Relaxed structures: P-4m2 AlInAs2(001) [zincblende (100)] on Fm-3m NiO(100)

2 cells of AlInAs2(001) on 2 of NiO(100), with [110] along [01-1]; the film is strained by +0.3% and +0.1% in the plane and −0.2% along its normal. The learned potential PET-MAD placed the film on the substrate, for up to three pairs of terminations. DFT then relaxed up to 6 Å on each side of the interface, with the rest of the substrate held and the rest of the film rigid, and the same atoms of each slab alone.

The strained slab of P-4m2 AlInAs2(001) [zincblende (100)] alone (8 Al, 16 As and 8 In atoms), relaxed in r2SCAN+rVV10:
32
Lattice="0 5.8625 0 -5.8727 0 0 0 0 34.56" pbc="T T F"
In -4.4 1.446 6.708
As -0.264 3.181 7.003
As -2.663 5.574 7.003
Al -1.465 1.447 8.432
Al -4.4 4.378 8.433
As -2.94 2.905 9.798
As -5.862 5.851 9.797
In -4.401 1.447 11.39
In -1.464 4.379 11.39
As -5.869 2.913 12.988
As -2.932 5.844 12.988
Al -1.464 1.447 14.333
Al -4.401 4.379 14.333
As -2.932 2.913 15.678
As -5.869 5.844 15.678
In -4.401 1.447 17.276
In -1.464 4.379 17.276
As -5.869 2.913 18.873
As -2.932 5.844 18.873
Al -1.464 1.447 20.219
Al -4.401 4.379 20.219
As -2.932 2.913 21.564
As -5.869 5.844 21.564
In -4.401 1.447 23.162
In -1.464 4.379 23.162
As -0.006 2.926 24.755
As -2.918 5.834 24.756
Al -1.466 1.453 26.126
Al -4.403 4.383 26.125
As -5.59 0.264 27.549
As -3.212 2.64 27.545
In -1.465 4.383 27.751
